Relaxed structures: amorphous La55Hf45 oxynitride with 44% N

A learned potential made each cell by melting and quenching, and DFT then relaxed it at 0 K.

A cell of the glass, with its volume free (Hf18La23N25O33), relaxed in r2SCAN+rVV10:
99
Lattice="11.7759 0 0 0 11.7759 0 0 0 11.7759" pbc="T T T"
N 8.495 0.121 0.434
N 4.681 5.977 0.391
Hf 8.079 7.601 0.351
N 2.697 0.73 0.454
La 0.611 1.859 0.586
La 6.203 10.818 0.73
Hf 9.142 1.942 0.918
N 0.66 6.072 0.865
O 3.974 9.608 0.902
La 6.421 4.608 1.334
N 9.335 8.812 1.279
Hf 10.143 10.776 1.277
Hf 3.81 2.014 1.496
N 2.308 3.534 1.642
O 5.66 1.129 1.721
O 10.846 3.772 1.685
O 0.4 10.242 1.798
La 4.804 7.786 1.976
N 10.711 1.036 2.096
O 7.426 6.718 2.051
Hf 0.855 4.717 2.424
La 0.046 7.91 2.449
O 8.348 2.564 2.673
O 6.535 9.44 2.806
Hf 8.495 8.642 3.239
N 5.788 4.178 3.448
Hf 10.285 2.75 3.503
N 9.448 10.475 3.452
La 6.36 1.868 3.81
N 1.373 6.268 3.789
O 3.844 2.036 3.879
O 10.081 7.482 3.977
La 0.479 11.201 3.974
N 0.31 3.578 4.171
O 1.133 9.073 4.318
La 3.579 4.529 4.355
N 4.118 7.757 4.376
O 9.317 4.083 4.767
La 7.172 5.535 5.01
O 7.52 7.926 4.972
O 10.647 1.383 5.071
Hf 2.256 7.646 5.118
Hf 9.234 11.51 5.145
La 5.669 9.348 5.158
La 11.19 5.616 5.43
O 5.097 11.771 5.424
O 7.906 1.268 5.554
Hf 3.584 1.355 5.822
Hf 0.739 2.421 5.79
N 1.728 0.507 5.867
O 4.976 5.177 6.032
O 10.759 10.518 6.004
O 7.925 10.395 6.166
N 2.638 3.245 6.303
O 9.306 6.274 6.745
La 9.394 8.588 6.689
La 9.099 2.87 6.839
N 1.566 6.272 6.757
O 7.216 4.153 6.94
O 2.356 8.989 7.045
N 11.72 3.56 7.248
La 6.498 0.262 7.369
Hf 5.131 3.983 7.618
N 4.799 1.919 7.661
La 0.554 10.904 7.723
Hf 1.84 4.498 7.871
O 5.455 9.831 7.852
O 10.911 0.896 8.308
Hf 1.377 7.422 8.433
N 11.497 8.545 8.442
Hf 3.563 9.647 8.444
O 6.66 7.443 8.533
O 7.993 1.669 8.577
La 8.268 5.7 8.717
N 3.631 4.66 8.893
N 8.869 9.509 9.042
Hf 11.303 2.665 9.137
O 9.874 4.094 9.227
N 2.561 11.126 9.283
O 6.292 4.484 9.369
Hf 6.895 9.288 9.388
O 0.979 5.798 9.517
O 3.04 8.109 9.598
La 3.244 1.647 9.723
La 9.235 0.023 9.892
La 4.991 6.534 9.921
N 1.305 2.946 10.027
O 6.583 11.307 9.951
Hf 10.366 8.699 10.125
La 6.633 2.396 10.307
N 9.362 6.853 10.726
O 10.425 2.062 10.997
N 10.967 10.429 11.043
La 10.781 5.087 11.294
N 6.531 8.598 11.261
La 2.646 4.925 11.375
O 4.53 2.852 11.563
O 8.008 3.403 11.743
La 2.057 10.277 11.707

A cell of the glass, with its volume free (Hf18La23N25O33), relaxed in r2SCAN+rVV10:
99
Lattice="11.7558 0 0 0 11.7558 0 0 0 11.7558" pbc="T T T"
La 2.552 1.629 0.002
O 7.494 4.661 0.152
N 0.527 11.622 0.244
Hf 2.916 5.157 0.306
O 7.287 1.827 0.594
N 0.519 2.783 0.569
O 3.592 11.087 0.629
Hf 10.839 1.275 0.817
O 1.1 8.827 0.788
La 8.159 6.766 0.874
La 4.372 8.536 1.022
La 10.667 9.676 0.971
N 0.991 5.77 1.116
N 3.778 3.61 1.224
O 9.332 11.564 1.439
O 9.858 5.11 1.649
N 3.678 6.524 1.673
Hf 1.788 10.718 1.794
Hf 11.622 4.256 1.905
La 7.114 11.559 1.886
O 6.599 8.444 1.959
La 8.147 3.408 2.234
O 10.307 2.467 2.425
La 1.27 7.344 2.786
O 10.408 8.105 2.843
O 2.856 9.259 2.761
O 7.585 5.879 2.961
O 0.112 10.672 2.985
O 2.546 0.361 3.097
Hf 3.993 5.171 3.211
O 6.831 1.652 3.334
Hf 6.544 7.472 3.768
N 0.089 4.681 3.918
La 9.737 6.107 4.001
La 0.052 1.172 4.128
La 4.487 1.626 4.175
O 3.277 3.497 4.195
La 9.612 9.967 4.26
O 7.313 10.968 4.349
N 5.378 5.896 4.516
N 2.684 6.17 4.459
O 4.988 8.561 4.587
N 9.755 0.583 4.991
La 2.945 10.088 4.973
Hf 1.669 4.426 5.138
N 7.995 7.916 5.104
Hf 7.815 1.003 5.197
O 8.788 4.051 5.155
O 6.252 2.429 5.76
Hf 4.063 7.052 5.778
O 1.19 11.473 5.759
O 4.314 0.032 5.88
O 0.821 2.56 5.864
La 6.697 4.672 6.111
O 10.445 6.366 6.222
La 6.205 9.925 6.322
N 1.418 8.609 6.423
N 10.116 9.523 6.486
La 10.64 3.846 6.607
Hf 8.961 7.652 6.947
N 1.105 5.147 6.955
Hf 0.284 10.231 6.989
N 7.504 0.166 7.144
N 4.284 8.695 7.178
O 3.646 2.915 7.341
O 4.766 5.909 7.284
Hf 0.398 7.028 7.369
La 2.111 1.258 7.457
O 7.797 6.05 7.69
Hf 9.157 10.844 7.756
O 10.92 0.175 7.869
La 5.601 1.677 7.903
N 7.845 9.041 8.118
La 2.926 4.855 8.546
Hf 2.759 8.952 8.598
N 10.473 7.495 8.721
N 1.377 10.556 8.756
O 10.553 4.113 8.941
N 1.812 7.194 8.949
La 5.721 7.427 8.983
N 7.055 3.039 9.249
N 1.152 1.73 9.551
La 8.459 4.853 9.621
Hf 9.112 8.542 9.791
Hf 11.673 11.703 9.803
N 9.765 10.536 9.884
N 4.45 1.107 10.065
N 4.222 9.074 10.129
Hf 0.011 3.16 10.281
La 8.091 0.896 10.367
O 1.505 4.646 10.428
O 7.558 7.245 10.411
O 4.317 5.349 10.528
N 10.25 1.68 10.717
Hf 4.733 10.995 10.743
La 0.39 6.986 10.822
La 5.677 3.363 11.253
O 6.577 10.916 11.421
O 9.982 7.831 11.541

A cell of the glass, with its volume free (Hf18La23N25O33), relaxed in r2SCAN+rVV10:
99
Lattice="11.6995 0 0 0 11.6995 0 0 0 11.6995" pbc="T T T"
La 6.225 3.025 0.134
O 10.582 8.831 0.072
O 8.119 10.509 0.167
O 1.028 5.604 0.271
Hf 2.642 6.785 0.318
Hf 3.995 0.471 0.516
La 2.13 3.379 0.638
N 3.896 5.159 0.713
N 4.628 7.891 0.67
N 2.534 10.631 0.688
O 9.888 6.329 0.915
La 10.016 2.222 1.261
Hf 8.357 5.197 1.488
Hf 5.473 6.195 1.54
N 10.655 11.529 1.54
Hf 7.2 11.418 1.721
Hf 3.677 9.304 1.817
N 5.207 10.842 1.847
N 7.64 1.677 1.959
O 3.68 1.799 2.01
N 2.104 7.673 2.056
La 11.437 7.995 2.09
N 0.545 2.596 2.208
O 6.413 4.273 2.214
O 7.536 6.921 2.388
La 1.168 0.509 2.623
N 9.203 4.067 2.992
N 7.995 10.458 3.301
Hf 9.988 10.985 3.431
La 0.098 4.382 3.638
N 4.883 6.357 3.661
Hf 7.569 2.753 3.836
La 4.451 3.904 3.804
La 6.299 8.797 3.841
La 4.452 0.233 3.906
O 2.349 4.955 3.934
O 10.947 6.617 3.909
Hf 3.024 7.079 3.898
N 3.823 9.063 3.892
N 11.341 9.599 4.047
N 10.937 0.819 4.411
La 8.613 6.031 4.625
N 5.863 1.836 4.684
O 2.364 0.323 4.833
O 7.043 4.458 5.092
O 5.818 10.573 5.475
N 8.321 1.926 5.701
O 7.138 7.65 5.711
La 11.664 7.83 5.761
Hf 10.32 2.023 5.899
N 11.196 3.948 5.944
O 2.557 6.88 5.919
La 0.653 11.062 5.906
Hf 6.967 0.362 6.167
O 4.443 4.192 6.18
La 5.181 6.397 6.368
O 9.737 6.658 6.644
La 3.961 10.303 6.928
La 6.526 3.285 7.133
La 2.285 4.238 7.087
O 1.792 9.232 7.129
N 11.106 0.854 7.374
O 10.639 9.394 7.364
O 8.177 10.907 7.447
Hf 10.635 5.001 7.539
O 4.397 8.239 7.74
N 5.803 0.899 7.755
La 8.188 8.208 7.764
O 0.52 6.605 7.888
Hf 2.429 7.498 8.035
O 2.746 2.254 8.113
O 8.988 4.178 8.294
O 6.721 6.183 8.331
Hf 10.03 11.119 8.342
O 3.492 5.812 8.376
O 0.295 4.096 8.768
N 3.517 11.012 9.13
Hf 4.132 1.227 9.248
La 0.701 1.743 9.379
La 11.271 8.263 9.486
O 6.436 3.604 9.552
O 9.287 9.544 9.645
Hf 7.752 5.107 9.734
O 9.332 6.628 9.683
O 6.735 8.798 9.703
La 7.046 11.2 9.726
La 5.108 7.261 9.94
N 0.161 10.751 9.926
O 9.39 0.457 10.025
N 2.206 8.095 10.134
Hf 2.128 10.221 10.399
La 10.92 4.945 10.819
N 5.563 0.914 10.944
N 2.777 1.574 10.882
O 11.564 2.833 11.217
Hf 10.233 10.791 11.37
O 8.706 3.969 11.523
N 6.855 5.976 11.476
La 8.253 8.082 11.579
